Relaxed crystal structures

Cu32O (Pm-3m), no spin, relaxed in r2SCAN:
{"group": "Pm-3m", "cell": {"a": 7.226}, "sites": [["O", "1a", 0, 0, 0], ["Cu", "6e", 0.274, 0, 0], ["Cu", "8g", 0.2528, 0.2528, 0.2528], ["Cu", "12h", 0.2549, 0.5, 0], ["Cu", "6f", 0.2516, 0.5, 0.5]]}

Cu32B (Pm-3m), no spin, relaxed in r2SCAN:
{"group": "Pm-3m", "cell": {"a": 7.216}, "sites": [["B", "1a", 0, 0, 0], ["Cu", "6e", 0.2705, 0, 0], ["Cu", "8g", 0.252, 0.252, 0.252], ["Cu", "12h", 0.2547, 0.5, 0], ["Cu", "6f", 0.2513, 0.5, 0.5]]}

Cu4Ge (I4/m), relaxed in OFR2:
{"group": "I4/m", "cell": {"a": 5.716, "c": 3.667}, "sites": [["Cu", "8h", 0.1951, 0.3955, 0], ["Ge", "2a", 0, 0, 0]]}
